Relaxed crystal structures

AgGaSe2 (I-42d), relaxed in PBE:
{"group": "I-42d", "cell": {"a": 6.046, "c": 11.261}, "sites": [["Ag", "4a", 0, 0, 0], ["Ga", "4b", 0, 0, 0.5], ["Se", "8d", 0.2787, 0.25, 0.125]]}

Ag2Sr8Se9 (R-3m), relaxed in PBE:
{"group": "R-3m", "cell": {"a": 4.459, "c": 98.083}, "sites": [["Se", "3a", 0, 0, 0], ["Sr", "6c", 0, 0, 0.3518], ["Se", "6c", 0, 0, 0.7037], ["Sr", "6c", 0, 0, 0.0555], ["Se", "6c", 0, 0, 0.4073], ["Sr", "6c", 0, 0, 0.7592], ["Se", "6c", 0, 0, 0.111], ["Sr", "6c", 0, 0, 0.4629], ["Se", "6c", 0, 0, 0.8141], ["Ag", "6c", 0, 0, 0.1576]]}

Ag2Sr9As2S7 (R-3m), relaxed in PBE:
{"group": "R-3m", "cell": {"a": 4.399, "c": 97.993}, "sites": [["Sr", "3a", 0, 0, 0], ["As", "6c", 0, 0, 0.6888], ["Ag", "6c", 0, 0, 0.3555], ["Sr", "6c", 0, 0, 0.0443], ["S", "6c", 0, 0, 0.3951], ["Sr", "6c", 0, 0, 0.746], ["S", "6c", 0, 0, 0.0968], ["Sr", "6c", 0, 0, 0.4476], ["S", "6c", 0, 0, 0.7984], ["Sr", "6c", 0, 0, 0.1492], ["S", "3b", 0, 0, 0.5]]}

Ag2Ba9As2S7 (R-3m), relaxed in PBE:
{"group": "R-3m", "cell": {"a": 4.586, "c": 104.795}, "sites": [["Ba", "3a", 0, 0, 0], ["As", "6c", 0, 0, 0.6885], ["Ag", "6c", 0, 0, 0.3552], ["Ba", "6c", 0, 0, 0.0437], ["S", "6c", 0, 0, 0.3946], ["Ba", "6c", 0, 0, 0.7455], ["S", "6c", 0, 0, 0.0964], ["Ba", "6c", 0, 0, 0.4473], ["S", "6c", 0, 0, 0.7982], ["Ba", "6c", 0, 0, 0.1491], ["S", "3b", 0, 0, 0.5]]}

Ag2Ba9As2S7 (R3m), relaxed in PBE:
{"group": "R3m", "cell": {"a": 4.571, "c": 105.53}, "sites": [["Ba", "3a", 0, 0, 0], ["As", "3a", 0, 0, 0.6888], ["Ag", "3a", 0, 0, 0.3552], ["Ag", "3a", 0, 0, 0.3112], ["As", "3a", 0, 0, 0.6447], ["Ba", "3a", 0, 0, 0.0438], ["Ba", "3a", 0, 0, 0.9557], ["S", "3a", 0, 0, 0.3946], ["S", "3a", 0, 0, 0.6046], ["Ba", "3a", 0, 0, 0.7454], ["Ba", "3a", 0, 0, 0.2538], ["S", "3a", 0, 0, 0.0963], ["S", "3a", 0, 0, 0.9029], ["Ba", "3a", 0, 0, 0.4471], ["Ba", "3a", 0, 0, 0.5521], ["S", "3a", 0, 0, 0.7979], ["S", "3a", 0, 0, 0.2013], ["Ba", "3a", 0, 0, 0.1488], ["Ba", "3a", 0, 0, 0.8505], ["S", "3a", 0, 0, 0.4996]]}

Ag2Ba9S8 (R-3m), relaxed in PBE:
{"group": "R-3m", "cell": {"a": 4.592, "c": 103.063}, "sites": [["Ba", "3a", 0, 0, 0], ["S", "6c", 0, 0, 0.6845], ["Ba", "6c", 0, 0, 0.369], ["S", "6c", 0, 0, 0.0535], ["Ba", "6c", 0, 0, 0.738], ["S", "6c", 0, 0, 0.4225], ["Ba", "6c", 0, 0, 0.107], ["S", "6c", 0, 0, 0.7916], ["Ba", "6c", 0, 0, 0.4762], ["Ag", "6c", 0, 0, 0.1647]]}

Ag2Ba9Se8 (R-3m), no spin, relaxed in PBE:
{"group": "R-3m", "cell": {"a": 4.732, "c": 105.969}, "sites": [["Ba", "3a", 0, 0, 0], ["Se", "6c", 0, 0, 0.6847], ["Ba", "6c", 0, 0, 0.3694], ["Se", "6c", 0, 0, 0.0541], ["Ba", "6c", 0, 0, 0.7389], ["Se", "6c", 0, 0, 0.4236], ["Ba", "6c", 0, 0, 0.1083], ["Se", "6c", 0, 0, 0.7931], ["Ba", "6c", 0, 0, 0.4779], ["Ag", "6c", 0, 0, 0.1657]]}

Ag2Ba7Sr2Se8 (R-3m), relaxed in PBE:
{"group": "R-3m", "cell": {"a": 4.699, "c": 104.157}, "sites": [["Ba", "3a", 0, 0, 0], ["Se", "6c", 0, 0, 0.6851], ["Ba", "6c", 0, 0, 0.3703], ["Se", "6c", 0, 0, 0.0554], ["Ba", "6c", 0, 0, 0.7405], ["Se", "6c", 0, 0, 0.4258], ["Ba", "6c", 0, 0, 0.1108], ["Se", "6c", 0, 0, 0.7961], ["Sr", "6c", 0, 0, 0.4794], ["Ag", "6c", 0, 0, 0.1663]]}
